Relaxed crystal structures

K2Zn(NH2)4 (P-1), relaxed in r2SCAN+rVV10:
{"group": "P-1", "cell": {"a": 6.618, "b": 7.387, "c": 7.711, "alpha": 71.85, "beta": 83.85, "gamma": 64.27}, "sites": [["K", "2i", 0.2065, 0.0623, 0.3174], ["K", "2i", 0.2477, 0.0051, 0.8618], ["Zn", "2i", 0.2865, 0.5967, 0.2338], ["N", "2i", 0.0746, 0.7228, 0.4227], ["N", "2i", 0.098, 0.6922, 0.0029], ["N", "2i", 0.4632, 0.2767, 0.3373], ["N", "2i", 0.5091, 0.7318, 0.1777], ["H", "2i", 0.0346, 0.3462, 0.5453], ["H", "2i", -0.0053, 0.6171, 0.0389], ["H", "2i", 0.1769, 0.6498, 0.5375], ["H", "2i", 0.2076, 0.6131, 0.9196], ["H", "2i", 0.3795, 0.3541, 0.7135], ["H", "2i", 0.381, 0.7328, 0.6463], ["H", "2i", 0.4124, 0.2451, 0.4689], ["H", "2i", 0.3977, 0.3156, 0.9278]]}

CsNO3 (Pmmn), relaxed in r2SCAN+rVV10:
{"group": "Pmmn", "origin": 2, "cell": {"a": 5.453, "b": 6.098, "c": 5.038}, "sites": [["Cs", "2a", 0.25, 0.25, 0.0965], ["N", "2b", 0.25, 0.75, 0.4922], ["O", "2b", 0.25, 0.75, 0.2428], ["O", "4e", 0.25, 0.572, 0.6167]]}

CsAg(NO3)2 (C2/m), relaxed in r2SCAN+rVV10:
{"group": "C2/m", "cell": {"a": 20.127, "b": 5.499, "c": 5.395, "beta": 92.07}, "sites": [["Cs", "4i", 0.0915, 0, 0.2642], ["Ag", "4i", 0.3217, 0, 0.1895], ["N", "4i", 0.2574, 0, 0.6854], ["N", "4i", 0.4628, 0, 0.2425], ["O", "4i", 0.2168, 0, 0.8557], ["O", "4i", 0.2365, 0, 0.4629], ["O", "4i", 0.3188, 0, 0.7348], ["O", "4i", 0.4757, 0, 0.744], ["O", "8j", 0.0691, 0.3024, 0.7649]]}

Si2(CN2)N2 (Pba2), relaxed in r2SCAN+rVV10:
{"group": "Pba2", "cell": {"a": 5.432, "b": 13.575, "c": 4.828}, "sites": [["Si", "4c", 0.1646, 0.1982, 0], ["Si", "4c", 0.4741, 0.2028, 0.4989], ["C", "2a", 0, 0, 0.0573], ["C", "2b", 0, 0.5, 0.5497], ["N", "4c", 0.5661, 0.0849, 0.5561], ["N", "4c", 0.111, 0.077, 0.0633], ["N", "4c", 0.1913, 0.2225, 0.6519], ["N", "4c", 0.4414, 0.2292, 0.1524]]}

Ca2VN3 (C2/c), relaxed in r2SCAN+rVV10:
{"group": "C2/c", "cell": {"a": 5.549, "b": 10.356, "c": 11.555, "beta": 92.29}, "sites": [["Ca", "8f", 0.2298, 0.1128, 0.4229], ["Ca", "8f", 0.2391, 0.2032, 0.8522], ["V", "8f", 0.2334, 0.4998, 0.8379], ["N", "4e", 0, 0.0063, 0.25], ["N", "4e", 0, 0.5895, 0.25], ["N", "8f", 0.1776, 0.3366, 0.3708], ["N", "8f", 0.2169, 0.0924, 0.0376]]}

Al6C3N2 (R-3m), relaxed in r2SCAN+rVV10:
{"group": "R-3m", "cell": {"a": 3.32, "c": 37.311}, "sites": [["Al", "6c", 0, 0, 0.086], ["Al", "6c", 0, 0, 0.1947], ["Al", "6c", 0, 0, 0.3067], ["C", "3a", 0, 0, 0], ["N", "6c", 0, 0, 0.1396], ["C", "6c", 0, 0, 0.2553]]}
